Relaxed surfaces of HoP5 (P21/m)

Miller indices refer to the conventional cell with roughly a = 4.9 Å, b = 9.4 Å, c = 5.3 Å, beta = 102.3°. A slab's termination, or an adsorbate's site, needn't be the most stable one. Unless it was free, the lattice is the bulk crystal's, which may come from another functional.

A (12-1) slab (8 Ho and 40 P atoms), relaxed in r2SCAN:
48
Lattice="6.4568 0 0 0.6235 12.3212 0 0 0 27.3567" pbc="T T F"
P 1.873 8.141 7.706
P 2.188 0.072 8.512
P 5.415 6.552 8.606
P 3.873 3.099 8.704
P 5.237 1.444 8.769
P 4.894 11.932 8.788
Ho 6.017 9.256 9.014
P 1.038 6.766 9.175
P 3.206 8.908 9.329
P 1.978 10.695 9.589
Ho 1.264 2.44 9.818
P 5.108 3.734 10.384
P 4.669 5.915 10.523
Ho 2.259 7.111 11.637
P 5.845 9.937 11.738
P 2.38 11.248 11.707
P 0.456 0.705 11.89
P 2.224 4.101 11.926
P 4.137 2.97 12.184
P 5.943 6.385 12.298
P 4.784 8.254 12.611
P 1.345 9.663 12.752
Ho 4.24 0.067 12.907
P 1.671 1.192 13.652
P 1.245 3.352 13.705
Ho 5.133 4.476 14.449
P 2.195 7.202 14.605
P 5.213 8.611 14.746
P 4.054 10.48 15.059
P 5.237 1.573 15.172
P 0.693 0.443 15.431
P 2.46 3.839 15.467
P 4.152 6.928 15.618
P 1.16 5.617 15.65
Ho 1.281 9.754 15.719
P 5.328 10.949 16.833
P 4.266 0.809 16.973
Ho 1.653 2.104 17.539
P 1.562 6.17 17.768
P 6.791 7.957 18.028
P 2.503 10.099 18.182
Ho 3.98 7.609 18.342
P 4.137 3.1 18.588
P 5.103 4.933 18.569
P 5.501 1.445 18.653
P 0.729 4.471 18.845
P 4.582 10.313 18.751
P 1.667 8.723 19.65

A (120) slab (8 Ho and 40 P atoms), relaxed in r2SCAN:
48
Lattice="5.339 0 0 2.1152 13.4673 0 0 0 27.4556" pbc="T T F"
P 0.911 1.319 7.599
P 2.903 2.21 7.703
P 3 12.625 7.974
P 1.703 6.897 8.672
P 4.958 7.016 8.785
Ho 5.599 12.074 8.786
P 2.249 8.981 9.002
P 4.458 9.06 9.137
Ho 3.272 4.537 9.381
P 3.499 1.35 9.647
P 5.936 3.924 9.648
P 0.314 1.731 9.664
P 1.932 11.432 10.997
P 3.938 12.25 11.093
P 1.919 9.228 11.204
P 2.933 6.079 11.7
P 5.576 3.976 11.828
Ho 1.865 1.571 12.047
Ho 4.556 8.448 12.072
P 6.203 6.02 12.342
P 3.497 4.075 12.461
P 4.505 0.643 12.913
P 4.525 11.192 12.968
P 6.563 11.891 13.027
P 6.23 8.105 14.429
P 6.173 5.886 14.542
P 2.929 8.804 14.488
P 1.842 2.454 14.994
P 4.475 0.508 15.113
Ho 3.474 4.958 15.409
Ho 2.898 11.548 15.383
P 5.102 2.552 15.627
P 2.406 0.45 15.755
P 5.535 10.768 16.252
P 3.516 7.746 16.362
P 5.522 8.565 16.459
P 4.742 2.605 17.808
P 5.025 4.797 17.792
P 1.84 5.179 17.809
Ho 2.066 1.992 18.074
P 2.996 10.937 18.319
P 5.205 11.015 18.453
Ho 1.855 7.922 18.669
P 2.496 12.98 18.67
P 5.752 13.099 18.783
P 4.454 7.371 19.482
P 2.436 4.319 19.752
P 4.427 5.21 19.857

A (121) slab (8 Ho and 40 P atoms), relaxed in r2SCAN:
48
Lattice="8.0172 0 0 -0.5021 11.3738 0 0 0 25.3494" pbc="T T F"
P 6.648 0.225 7.522
P 1.592 6.845 7.596
P -0.314 10.25 7.804
P 2.85 3.405 7.957
P 1.091 4.773 8.31
Ho 2.287 0.78 9.198
Ho 3.57 5.834 9.215
P 6.977 8.779 9.171
P 5.311 0.171 9.323
P 6.249 2.158 9.275
P 0.767 7.564 9.5
P 2.029 9.262 10.142
P 3.116 3.264 10.157
P 0.091 2.125 10.422
P 6.062 5.187 10.511
P 3.938 8.326 10.623
P 5.16 3.206 10.876
Ho 0.84 4.855 11.148
Ho 6.067 10.143 11.588
P 3.14 6.7 11.918
P 2.485 0.326 11.965
P 0.992 9.734 12.049
P 7.364 1.482 12.406
P 5.042 5.718 12.391
P 4.41 0.339 12.944
P 6.231 7.477 12.958
P 2.263 3.461 13.3
P 1.273 1.495 13.385
P 0.115 6.495 13.432
Ho 5.206 3.053 13.761
Ho 2.415 8.34 14.202
P 6.112 9.989 14.473
P 7.334 4.87 14.727
P 5.211 8.009 14.838
P 3.164 11.07 14.927
P 1.226 3.934 15.207
P 0.14 9.932 15.192
P 2.489 5.632 15.849
P 6.464 1.65 16.026
Ho -0.315 7.361 16.134
P 5.024 11.038 16.074
Ho 1.471 1.042 16.152
P 4.296 4.417 16.178
P 2.165 8.423 17.039
P 0.405 9.791 17.392
P 3.57 2.946 17.546
P 5.127 1.597 17.827
P 1.663 6.351 17.753

A (10-2) slab (10 Ho and 50 P atoms), relaxed in r2SCAN:
60
Lattice="9.3769 0 0 0 10.1899 0 0 0 28.1062" pbc="T T F"
P 5.91 3.173 7.645
P 8.155 3.173 7.645
P 2.344 9.732 7.672
P 1.217 7.878 8.045
P 3.471 7.878 8.045
Ho 7.033 1.473 9.422
P 5.585 4.263 9.535
P 8.48 4.263 9.535
Ho 2.344 0.995 10.044
P 0.375 7.88 10.139
P 4.314 7.88 10.139
P 2.344 4.999 10.174
P 4.883 10.003 10.212
P 9.182 10.003 10.212
P 0.87 3.471 10.624
P 3.819 3.471 10.624
Ho 7.033 6.449 10.81
P 7.033 3.592 11.059
Ho 2.344 7.079 12.238
P 5.54 10.165 12.265
P 8.526 10.165 12.265
P 0.228 3.593 12.724
P 4.461 3.593 12.724
P 4.887 5.762 12.692
P 9.178 5.762 12.692
P 7.033 8.627 12.777
P 2.344 0.612 12.881
P 0.832 9.291 13.369
P 3.857 9.291 13.369
Ho 7.033 2.17 13.469
Ho 2.344 2.897 14.637
P 5.52 5.966 14.738
P 8.545 5.966 14.738
P 7.033 4.455 15.225
P 2.344 6.63 15.329
P 4.916 1.474 15.382
P 9.149 1.474 15.382
P 0.199 9.496 15.414
P 4.489 9.496 15.414
P 0.851 5.092 15.842
P 3.837 5.092 15.842
Ho 7.033 8.178 15.868
P 2.344 1.476 17.048
Ho 2.344 8.808 17.296
P 5.558 1.596 17.482
P 8.507 1.596 17.482
P 7.033 0.068 17.932
P 0.195 5.254 17.894
P 4.493 5.254 17.894
P 5.063 7.377 17.967
P 9.002 7.377 17.967
Ho 7.033 4.072 18.062
P 0.897 0.805 18.571
P 3.792 0.805 18.571
Ho 2.344 3.595 18.684
P 5.905 7.379 20.061
P 8.16 7.379 20.061
P 7.033 5.525 20.434
P 1.222 1.895 20.461
P 3.467 1.895 20.461

A (13-1) slab (10 Ho and 50 P atoms), relaxed in r2SCAN:
60
Lattice="6.4568 0 0 -2.2932 15.2208 0 0 0 27.9598" pbc="T T F"
P 2.935 10.807 7.38
P 1.859 2.516 8.086
P 1.555 12.276 8.245
P 5.419 0.718 8.637
P 1.233 10.112 8.605
Ho -1.147 11.595 8.99
P 1.017 0.921 9.283
Ho -0.467 3.348 9.569
P 3.185 2.939 9.836
P 2.812 6.545 9.761
P 2.853 12.825 9.983
P 4.841 5.994 10.092
P -0.504 7.757 10.091
P 1.953 4.654 10.431
P 2.388 14.938 10.415
P 4.616 9.424 10.588
Ho 1.868 8.876 11.312
P -0.099 12.87 11.362
P 1.866 11.837 11.613
Ho 2.258 0.68 11.745
P 3.655 15.06 12.256
P 5.835 3.424 12.364
P -0.666 9.687 12.424
P 2.33 4.78 12.615
P 4.785 1.605 12.9
P -1.081 11.788 12.97
P 1.112 6.546 13.144
P 1.33 2.996 13.316
Ho 4.839 5.632 13.883
P 2.905 9.764 13.949
P 4.799 8.604 14.011
Ho 2.865 12.737 14.077
P 2.21 0.152 14.643
P 0.135 11.823 14.816
P 2.328 6.581 14.99
P 5.212 1.544 15.06
P -1.083 13.588 15.345
P 1.913 8.682 15.535
P 1.869 14.945 15.596
P 4.049 3.309 15.704
Ho 1.282 2.468 16.215
P -0.619 6.532 16.347
P 1.346 5.499 16.598
Ho -0.621 9.493 16.648
P 3.088 8.944 17.372
P 5.316 3.431 17.545
P -0.706 13.715 17.529
P 1.751 10.612 17.869
P 2.863 12.375 17.868
P 4.851 5.544 17.977
P 0.356 0.209 18.123
P -1.565 11.824 18.199
Ho 1.714 15.021 18.39
P 2.523 2.227 18.677
Ho 2.394 6.774 18.97
P 4.578 2.43 19.323
P 0.014 8.257 19.355
P -0.308 6.093 19.715
P 1.681 0.632 19.873
P 4.769 7.562 20.58

A (13-1) slab (10 Ho and 50 P atoms), relaxed in r2SCAN:
60
Lattice="6.4568 0 0 -2.2932 15.2208 0 0 0 27.9598" pbc="T T F"
P 2.934 10.832 7.378
P 1.868 2.527 8.107
P 1.552 12.301 8.241
P 1.234 10.131 8.594
P 5.414 0.75 8.66
Ho -1.146 11.599 9
P 1.012 0.936 9.284
Ho -0.471 3.397 9.582
P 2.836 6.548 9.757
P 3.185 2.948 9.87
P -0.493 7.794 9.998
P 2.854 12.833 9.979
P 4.863 6.013 10.199
P 1.96 4.679 10.439
P 2.391 14.942 10.427
P 4.622 9.436 10.584
Ho 1.865 8.874 11.301
P -0.093 12.875 11.373
P 1.873 11.843 11.614
Ho 2.263 0.674 11.759
P 3.655 15.051 12.268
P 5.839 3.416 12.368
P -0.665 9.688 12.419
P 2.327 4.784 12.619
P 4.789 1.599 12.901
P -1.081 11.785 12.975
P 1.112 6.551 13.14
P 1.334 2.99 13.313
Ho 4.835 5.647 13.855
P 2.9 9.757 13.949
P 4.803 8.612 14.011
Ho 2.869 12.722 14.105
P 2.206 0.158 14.647
P 0.135 11.818 14.82
P 2.328 6.583 14.985
P 5.208 1.549 15.059
P -1.08 13.584 15.341
P 1.912 8.681 15.541
P 1.865 14.953 15.592
P 4.049 3.318 15.692
Ho 1.278 2.474 16.201
P -0.626 6.526 16.346
P 1.34 5.494 16.587
Ho -0.618 9.495 16.659
P 3.081 8.933 17.375
P 5.313 3.427 17.533
P -0.713 13.69 17.521
P 2.841 12.356 17.761
P 4.85 5.536 17.981
P 1.74 10.574 17.961
P 0.355 0.2 18.09
P -1.589 11.821 18.202
Ho 1.718 14.972 18.378
P 2.528 2.212 18.675
Ho 2.393 6.77 18.96
P 4.583 2.398 19.3
P 0.013 8.237 19.366
P -0.305 6.068 19.719
P 1.672 0.621 19.852
P 4.77 7.536 20.581

A (110) slab (6 Ho and 30 P atoms), relaxed in r2SCAN with the first 15 atoms held:
36
Lattice="5.339 0 0 1.0576 10.5492 0 0 0 27.9368" pbc="T T F"
P 3.487 0.874 11.649
Ho 4.544 8.471 11.675
P 2.91 5.985 11.966
P 0.89 6.3 12.659
P 5.507 4.249 12.858
P 3.487 4.564 13.551
Ho 1.852 2.078 13.843
P 2.91 9.675 13.868
P 6.229 8.928 14.014
P 0.866 6.868 14.785
P 4.473 1.467 15.029
P 5.507 9.956 15.799
P 3.487 9.209 15.946
Ho 3.487 6.256 15.971
P 1.852 3.771 16.262
P 2.161 8.008 8.532
P 4.364 8.047 8.694
P 1.594 5.925 8.774
P 4.837 6.025 8.902
P 2.907 1.175 9.53
P 0.867 0.485 9.662
Ho 3.083 3.95 10.034
P 1.899 8.978 10.531
P 0.413 3.469 10.813
P 0.245 1.407 11.566
P 5.12 4.068 17.027
P 4.468 1.97 17.178
P 2.388 2.204 17.795
P 1.771 7.329 18.103
Ho 1.883 10.211 18.097
P 5.01 6.743 18.412
Ho 2.233 4.789 18.955
P 4.514 9.864 19.083
P 4.956 4.599 19.204
P 4.429 7.974 20.136
P 2.372 7.266 20.254

A (100) slab (6 Ho and 30 P atoms), relaxed in r2SCAN:
36
Lattice="5.339 0 0 0 9.3769 0 0 0 29.817" pbc="T T F"
P 0.547 2.344 9.046
P 3.022 5.112 9.119
P 3.022 8.953 9.119
Ho 3.253 2.344 9.23
P 0.94 5.544 9.505
P 0.94 8.522 9.505
P 0.334 0.859 10.709
P 0.334 3.83 10.709
P 3.57 0.351 11.128
P 3.57 4.338 11.128
P 0.862 7.033 11.135
Ho 3.496 7.033 12.392
Ho 1.87 2.344 12.668
P 4.511 2.344 13.857
P 1.857 4.991 13.88
P 1.857 9.074 13.88
P 5.154 5.554 14.335
P 5.154 8.511 14.335
P 4.466 0.866 15.482
P 4.466 3.823 15.482
P 2.424 0.303 15.937
P 2.424 4.386 15.937
P 5.109 7.033 15.96
Ho 2.412 7.033 17.149
Ho 0.786 2.344 17.425
P 3.42 2.344 18.682
P 0.711 5.039 18.689
P 0.711 9.026 18.689
P 3.947 5.547 19.108
P 3.947 8.518 19.108
P 3.341 0.855 20.312
P 3.341 3.833 20.312
Ho 1.028 7.033 20.587
P 1.26 0.424 20.698
P 1.26 4.265 20.698
P 3.734 7.033 20.771

A (22-1) slab (10 Ho and 50 P atoms), relaxed in r2SCAN with the first 24 atoms held:
60
Lattice="10.6021 0 0 1.2437 10.6942 0 0 0 25.9641" pbc="T T F"
P 1.097 5.364 10.98
P 10.216 10.195 11.15
P 4.356 1.786 11.647
Ho 7.817 6.798 11.797
P 8.163 9.719 11.783
P 5.825 4.67 11.938
P 10.754 7.078 11.892
P 3.712 5.06 12.326
P 9.385 2.652 12.373
P 1.374 0.011 12.482
Ho 1.72 2.931 12.468
P 5.181 7.944 12.617
P 11.167 10.229 13.115
P 8.44 4.365 13.284
P 3.824 6.651 13.781
Ho 6.04 0.969 13.931
P 6.387 3.89 13.917
P 8.978 1.249 14.026
P 5.292 9.534 14.072
P 8.852 7.517 14.507
P 3.18 9.925 14.46
P 0.841 4.876 14.616
Ho 1.188 7.796 14.602
P 3.404 2.114 14.751
P 3.516 0.499 8.145
P 0.7 3.442 8.113
P 7.622 4.442 8.075
P 5.653 5.238 8.447
P 1.383 0.294 8.747
P 10.703 5.352 9.008
P 5.663 7.287 9.042
P 7.662 8.027 9.004
Ho 3.416 3.096 9.143
Ho 8.652 2.182 9.711
P 7.532 10.154 9.736
P 0.891 2.107 9.873
P 8.722 4.962 9.872
P 4.21 0.066 10.175
P 3.113 5.824 10.349
P 11.191 8.481 10.258
Ho 3.448 8.789 10.385
P 5.855 2.964 10.555
P 9.358 4.427 15.277
P 8.028 9.314 15.372
P 1.956 0.885 15.903
Ho 5.588 5.836 15.931
P 5.989 8.853 16.087
P 8.436 6.157 16.19
P 3.523 3.801 16.253
P 6.921 2.132 16.455
P 11.286 9.756 16.529
Ho 9.759 1.798 16.61
P 1.385 4.097 16.597
P 3.251 7.14 16.951
Ho 4.583 0.968 17.125
P 1.417 6.318 17.122
P 9.293 9.652 17.159
P 6.23 3.74 17.78
P 7.383 0.769 18.171
P 4.105 3.328 18.314

A (11-1) slab (6 Ho and 30 P atoms), relaxed in r2SCAN with the first 14 atoms held:
36
Lattice="6.4568 0 0 -2.9167 10.193 0 0 0 26.1963" pbc="T T F"
P 1.274 5.45 11.173
P 3.973 3.12 11.346
P 5.177 1.329 11.777
P -0.651 10.129 12.152
Ho 1.237 2.697 12.338
P -1.637 6.144 12.438
P 5.177 4.049 12.937
Ho 2.303 7.496 13.037
P 4.191 0.064 13.222
P -1.637 8.864 13.597
P -0.433 7.073 14.028
P 2.266 4.743 14.201
P 4.191 3.883 14.85
P 0.433 1.553 15.023
P 0.895 4.567 7.757
P 2.263 2.952 8.156
P 5.7 1.525 8.383
P 1.949 7.771 8.501
Ho 4.722 4.167 8.9
P 2.168 5.689 9.131
P 1.262 1.387 9.18
Ho -0.505 8.972 9.645
P 4.803 0.272 9.89
P 2.995 8.611 10.277
P -0.669 6.285 10.514
P -1.318 9.911 15.512
Ho 4.062 1.223 15.917
P 2.182 8.718 15.99
P 1.276 4.654 16.188
Ho -1.3 5.977 16.573
P 1.562 2.507 16.651
P -2.312 8.642 16.93
P 1.1 7.366 17.25
P 2.445 5.715 17.68
P -0.302 1.937 17.834
P 4.825 3.449 17.918

A (010) slab (8 Ho and 40 P atoms), relaxed in r2SCAN:
48
Lattice="5.339 0 0 2.1152 9.6665 0 0 0 34.0937" pbc="T T F"
P 0.622 1.287 7.421
Ho 3.209 0.799 8.226
P 0.792 2.731 9.022
P 6.974 8.246 9.034
P 3.706 8.358 9.329
P 2.878 3.224 9.573
P 4.245 6.853 10.743
P 6.443 6.937 10.721
P 3.43 1.491 10.854
P 5.596 1.751 10.958
Ho 2.971 4.66 12.271
P 5.647 3.449 12.364
P 6.703 8.308 12.447
Ho 4.035 9.471 12.469
P 5.612 1.781 13.836
P 6.709 6.565 13.791
P 4.689 6.048 14.395
P 3.601 1.283 14.472
P 3.013 3.355 14.951
P 4.119 8.094 15.017
P 1.003 2.864 15.583
P 2.083 7.638 15.57
P 0.991 1.194 17.027
Ho 4.679 4.717 17.042
P 2.049 6.027 17.066
Ho 5.737 9.55 17.052
P 1.025 2.805 18.524
P 2.06 7.697 18.511
P 3.061 3.261 19.077
P 4.07 8.188 19.143
P 4.658 6.116 19.621
P 3.632 1.215 19.698
P 5.651 1.732 20.302
P 6.67 6.614 20.258
P 5.645 3.475 21.647
Ho 2.977 4.638 21.625
P 6.705 8.282 21.729
Ho 4.028 9.494 21.823
P 6.653 6.584 23.136
P 4.487 6.324 23.24
P 3.187 2.02 23.351
P 5.386 2.104 23.373
P 3.935 8.057 24.52
P 2.649 3.525 24.764
P 5.916 3.412 25.06
P 1.849 7.564 25.072
Ho 4.267 5.632 25.868
P 1.68 6.12 26.672

A (101) slab (8 Ho and 40 P atoms), relaxed in r2SCAN:
48
Lattice="8.0172 0 0 0 9.3769 0 0 0 27.1113" pbc="T T F"
P 2.268 2.344 8.303
P 7.076 0.299 8.355
P 7.076 4.39 8.355
P 2.357 5.605 8.38
P 2.357 8.461 8.38
P 1.036 0.714 8.901
Ho 5.148 2.344 8.876
P 1.036 3.974 8.901
P 4.291 5.043 9.211
P 4.291 9.022 9.211
Ho 6.515 7.033 9.328
P 1.454 7.033 9.78
P 3.622 0.245 11.24
P 6.587 2.344 11.185
P 3.622 4.444 11.24
Ho 1.536 2.344 11.33
P 6.733 5.589 11.798
P 6.733 8.476 11.798
P 5.46 0.804 12.266
P 5.46 3.885 12.266
Ho 2.772 7.033 12.409
P 0.639 4.953 12.556
P 0.639 9.112 12.556
P 5.753 7.033 13.134
P 2.766 2.344 13.977
P 7.881 0.265 14.555
P 7.881 4.424 14.555
Ho 5.748 2.344 14.702
P 3.059 5.492 14.846
P 3.059 8.573 14.846
P 1.786 0.901 15.313
P 1.786 3.787 15.313
Ho 6.984 7.033 15.781
P 4.898 4.933 15.871
P 1.933 7.033 15.926
P 4.898 9.132 15.871
P 7.066 2.344 17.332
Ho 2.004 2.344 17.783
P 4.229 0.355 17.9
P 4.229 4.334 17.9
P 7.483 5.403 18.211
Ho 3.371 7.033 18.235
P 7.483 8.662 18.211
P 6.162 0.916 18.731
P 6.162 3.772 18.731
P 1.444 4.987 18.756
P 6.251 7.033 18.808
P 1.444 9.078 18.756

A (112) slab (10 Ho and 50 P atoms), relaxed in r2SCAN:
60
Lattice="10.6021 0 0 -5.1503 11.0671 0 0 0 25.1629" pbc="T T F"
P 6.94 3.938 7.813
P 0.01 5.968 8.073
P 1.188 7.635 8.258
P 6.177 2.032 8.351
P 8.916 3.062 8.43
P 0.56 0.734 8.466
P 3.277 7.061 8.47
Ho 8.526 0.246 8.826
Ho 1.096 3.498 9.013
P 4.22 2.141 9.143
P 6.045 8.366 9.052
P -1.657 9.635 9.388
P 3.321 5.212 9.635
P 4.003 8.649 9.834
P -3.723 10.286 9.775
P -1.509 4.22 10.292
P 4.215 0.328 10.387
P 6.996 6.946 10.435
Ho -0.729 7.167 10.503
Ho 5.978 4.164 10.58
P 1.183 10.904 10.671
P 1.997 5.911 11.271
P 8.962 0.995 11.438
P 1.383 2.309 11.484
P -0.691 2.898 11.838
P 1.095 9.061 11.782
P 6.898 1.544 11.955
P 6.64 8.038 12.319
Ho -2.842 10.751 12.447
P 1.946 4.152 12.533
P 4.039 3.567 12.63
Ho 3.676 8.035 12.716
P 4.797 10.748 12.844
P -0.914 6.175 13.208
P 6.676 4.821 13.325
P -0.261 9.725 13.381
P 4.601 5.41 13.679
P -2.978 6.724 13.725
P 3.987 1.808 13.892
P -0.349 7.882 14.491
Ho 0.007 3.555 14.583
Ho 6.713 0.552 14.659
P 9.59 0.773 14.728
P 1.77 7.391 14.776
P 7.493 3.499 14.871
P -3.169 10.137 15.329
P 4.557 8.5 15.388
P 2.663 2.507 15.528
P 2.491 9.151 15.775
P 1.765 5.578 16.02
P 5.392 10.42 16.111
Ho 4.888 4.22 16.15
Ho -2.542 7.473 16.337
P 2.707 0.658 16.693
P 7.67 4.657 16.733
P 5.424 6.985 16.697
P -0.193 5.687 16.812
P 4.796 0.084 16.905
P 5.975 1.751 17.09
P -0.956 3.781 17.35
